Relaxed structures: Pm-3m YAg(110) on Fm-3m LaH2(111)

4 cells of YAg(110) on 5 of LaH2(111), with [001] along [1-21]; the film is strained by −2.2% and −4.1% in the plane and +3.1% along its normal. The learned potential PET-MAD placed the film on the substrate, for up to three pairs of terminations. DFT then relaxed up to 6 Å on each side of the interface, with the rest of the substrate held and the rest of the film rigid, and the same atoms of each slab alone.

The interface (20 Ag, 40 H, 20 La and 20 Y atoms), relaxed in r2SCAN+rVV10:
100
Lattice="0 6.9207 0 -9.9893 -3.4604 0 0 0 38.4" pbc="T T F"
H -5.997 -1.154 7.093
H -7.995 2.306 7.093
H -3.999 2.307 7.093
H -0.004 2.307 7.093
H -2.001 5.767 7.093
La -7.993 -0.002 7.987
La -3.997 -0.002 7.987
La -5.995 3.458 7.987
La -1.999 3.458 7.987
La -0.001 6.918 7.987
H -8.001 -2.311 8.706
H -6.003 1.149 8.706
H -2.007 1.149 8.706
H -4.005 4.609 8.706
H -0.009 4.609 8.706
H -7.992 0.002 10.328
H -3.996 0.002 10.328
H -0.001 0.002 10.328
H -5.994 3.462 10.328
H -1.998 3.462 10.328
La -7.989 -2.308 11.177
La -9.987 1.153 11.177
La -5.991 1.153 11.177
La -1.996 1.153 11.177
La -3.994 4.613 11.177
H -5.994 -1.153 11.995
H -7.991 2.307 11.995
H -3.996 2.307 11.995
H 0 2.307 11.995
H -1.998 5.767 11.995
H -7.991 -2.307 13.626
H -5.994 1.154 13.626
H -1.998 1.153 13.626
H -3.996 4.614 13.626
H 0 4.614 13.626
La -5.975 -1.116 14.437
La -7.99 2.275 14.391
La -3.979 2.312 14.44
La -0.014 2.345 14.435
La -2.009 5.773 14.439
H -9.977 -3.454 15.182
H -6.002 3.468 15.184
H -7.99 0.014 15.29
H -3.986 0.017 15.3
H -2.006 3.478 15.301
H -7.99 -2.214 16.846
H -7.991 2.22 16.816
H -5.907 -1.028 16.902
H -4.007 2.339 16.886
H -0.082 2.432 16.901
H -1.984 5.8 16.887
La -9.942 -3.416 17.567
La -6.041 3.502 17.571
La -7.988 0.026 17.756
La -3.901 0.068 17.78
La -2.089 3.525 17.78
H -5.922 1.215 18.458
H -0.064 4.677 18.452
H -1.733 1.251 18.563
H -4.251 4.709 18.558
Ag -7.977 3.238 20.523
Y -0.656 1.317 20.637
Y -5.299 4.776 20.638
Y -5.644 1.286 20.681
Y -0.311 4.746 20.674
Ag -7.971 -0.677 20.899
Ag -2.882 -0.513 20.926
Ag -3.075 2.942 20.933
Ag -5.448 3.019 23.243
Ag -0.496 6.481 23.244
Ag -5.494 -0.563 23.325
Ag -0.451 2.899 23.323
Y -7.964 -2.282 23.368
Y -7.968 1.213 23.356
Y -3.034 1.22 23.403
Y -2.911 4.681 23.4
Ag -7.966 -0.501 25.974
Ag -2.971 -0.501 25.974
Y -5.469 1.23 25.974
Y -0.474 1.23 25.974
Ag -7.966 2.96 25.974
Ag -2.971 2.96 25.974
Y -5.469 4.69 25.974
Y -0.474 4.69 25.974
Y -7.968 -2.233 28.565
Y -7.968 1.227 28.565
Y -2.974 1.228 28.565
Y -2.974 4.688 28.565
Ag -5.47 -0.497 28.712
Ag -5.47 2.963 28.712
Ag -0.475 2.963 28.712
Ag -0.475 6.424 28.712
Ag -7.971 -0.497 30.98
Ag -2.976 -0.497 30.98
Ag -7.971 2.964 30.98
Ag -2.976 2.964 30.98
Y -5.472 1.235 31.282
Y -0.477 1.235 31.282
Y -5.472 4.695 31.282
Y -0.477 4.695 31.282

The strained slab of Pm-3m YAg(110) alone (20 Ag and 20 Y atoms), relaxed in r2SCAN+rVV10:
40
Lattice="0 6.9207 0 -9.9893 -3.4604 0 0 0 24" pbc="T T F"
Y -5.468 1.301 6.647
Y -0.475 1.301 6.647
Y -5.469 4.762 6.647
Y -0.474 4.761 6.646
Ag -7.966 -0.428 7.003
Ag -2.971 -0.431 7.004
Ag -7.966 3.031 7.004
Ag -2.971 3.033 7.003
Ag -5.468 -0.43 9.222
Ag -5.468 3.031 9.222
Ag -0.473 3.033 9.222
Ag -0.473 6.489 9.222
Y -7.967 -2.16 9.431
Y -7.965 1.3 9.432
Y -2.97 1.301 9.431
Y -2.971 4.761 9.432
Ag -7.964 -0.432 11.998
Ag -2.969 -0.432 11.998
Y -5.467 1.298 11.998
Y -0.472 1.298 11.998
Ag -7.964 3.029 11.998
Ag -2.969 3.029 11.998
Y -5.467 4.759 11.998
Y -0.472 4.759 11.998
Y -7.967 -2.164 14.59
Y -7.967 1.296 14.59
Y -2.972 1.296 14.59
Y -2.972 4.757 14.59
Ag -5.468 -0.428 14.737
Ag -5.468 3.032 14.737
Ag -0.473 3.032 14.737
Ag -0.473 6.493 14.737
Ag -7.969 -0.428 17.005
Ag -2.974 -0.428 17.005
Ag -7.969 3.033 17.005
Ag -2.974 3.033 17.005
Y -5.47 1.304 17.306
Y -0.475 1.304 17.306
Y -5.47 4.764 17.306
Y -0.475 4.764 17.306
